Relaxed surfaces of HgZnTe2 (I-42d)

Miller indices refer to the conventional cell with roughly a = 6.3 Å, c = 12.6 Å. A slab's termination, or an adsorbate's site, needn't be the most stable one. Unless it was free, the lattice is the bulk crystal's, which may come from another functional.

A (110) slab (6 Hg, 12 Te and 6 Zn atoms), relaxed in r2SCAN+rVV10:
24
Lattice="7.6849 0 0 -2.5009 7.2666 0 0 0 25.647" pbc="T T F"
Te -1.275 6.249 6.88
Te 3.88 2.868 7.135
Hg 3.532 0.204 7.826
Zn 6.162 3.866 7.839
Zn 2.676 3.576 9.349
Hg -2.399 7.175 9.261
Te 0.158 2.747 9.432
Te 2.656 6.201 9.686
Te 3.868 2.578 11.529
Te -1.107 6.42 11.723
Hg -1.191 3.6 11.817
Zn 1.413 7.211 11.803
Hg 2.652 3.6 13.83
Zn -2.429 7.211 13.844
Te 2.736 6.42 13.924
Te 0.025 2.578 14.118
Te -1.187 6.201 15.961
Te 4.001 2.747 16.215
Zn -1.167 3.576 16.298
Hg 1.444 7.175 16.386
Hg 7.374 0.204 17.821
Zn 2.32 3.866 17.808
Te 0.037 2.868 18.512
Te 2.567 6.249 18.767

A (102) slab (10 Hg, 20 Te and 10 Zn atoms), relaxed in r2SCAN+rVV10:
40
Lattice="6.3118 0 0 0 17.7738 0 0 0 23.3748" pbc="T T F"
Te 4.745 2.404 6.91
Te 4.852 6.664 7.024
Te 4.542 15.542 7.035
Te 4.646 10.92 7.163
Hg 5.934 0.052 7.747
Zn 5.972 4.482 7.814
Hg 5.939 13.285 7.8
Zn 5.977 8.83 7.861
Hg 3.363 2.218 9.346
Zn 3.296 15.534 9.338
Hg 3.351 6.641 9.39
Te 1.686 8.948 9.441
Zn 3.28 11.061 9.394
Te 1.865 13.301 9.438
Te 1.565 4.427 9.538
Te 1.729 17.666 9.539
Te 4.809 15.653 11.537
Hg 0.068 13.304 11.618
Zn 0.131 17.741 11.633
Te 4.99 2.182 11.687
Zn 0.131 4.397 11.741
Te 4.643 11.069 11.687
Te 4.809 6.485 11.838
Hg 0.068 8.834 11.757
Te 1.729 4.472 13.835
Te 1.565 17.711 13.837
Te 1.865 8.837 13.937
Te 1.686 13.19 13.934
Hg 3.363 2.146 14.029
Zn 3.296 6.605 14.036
Zn 3.28 11.078 13.981
Hg 3.351 15.497 13.985
Zn 5.977 13.309 15.514
Hg 5.934 4.312 15.628
Hg 5.939 8.853 15.575
Zn 5.972 17.657 15.561
Te 4.646 11.218 16.211
Te 4.542 6.596 16.339
Te 4.852 15.474 16.351
Te 4.745 1.96 16.465

A (001) slab (4 Hg, 8 Te and 4 Zn atoms), relaxed in r2SCAN+rVV10 with the first 6 atoms held:
16
Lattice="6.3118 0 0 0 6.3118 0 0 0 26.7722" pbc="T T F"
Te 1.74 1.578 11.822
Te 4.572 4.734 11.822
Zn 3.156 0 13.386
Hg 0 3.156 13.386
Te 4.734 1.416 14.95
Te 1.578 4.896 14.95
Te 4.496 1.519 8.591
Zn 0 3.156 8.572
Te 1.816 4.793 8.591
Hg 0 0 10.234
Zn 3.156 3.156 10.233
Zn 0 0 16.544
Hg 3.156 3.156 16.546
Te 1.211 1.761 18.17
Te 5.101 4.551 18.17
Hg 3.156 0 18.374

A (100) slab (8 Hg, 16 Te and 8 Zn atoms), relaxed in r2SCAN+rVV10:
32
Lattice="6.3118 0 0 0 12.5122 0 0 0 26.8836" pbc="T T F"
Hg 6.261 0.05 8.458
Zn 0.063 6.203 8.544
Te 1.731 7.996 8.452
Te 4.69 4.421 8.619
Te 4.341 10.776 8.609
Te 1.854 1.83 8.785
Hg 3.151 6.24 10.236
Hg 6.277 9.393 10.249
Zn 3.161 0.012 10.272
Zn 0.026 3.117 10.283
Te 4.804 1.507 11.723
Te 1.381 4.734 11.873
Te 1.699 10.976 11.856
Te 4.733 7.789 12.008
Hg 3.187 3.141 13.326
Zn 3.133 9.374 13.375
Zn 6.289 6.266 13.508
Hg 0.031 12.5 13.558
Te 1.577 7.851 14.875
Te 4.855 4.664 15.028
Te 4.537 10.906 15.011
Te 1.648 1.621 15.161
Zn 3.182 0.011 16.601
Zn 0.005 3.116 16.612
Hg 3.121 6.248 16.635
Hg 6.307 9.4 16.647
Te 5.01 1.298 18.099
Te 1.185 4.865 18.275
Zn 3.219 9.437 18.34
Te 1.534 11.219 18.264
Hg 3.105 3.078 18.425
Te 4.887 7.645 18.431
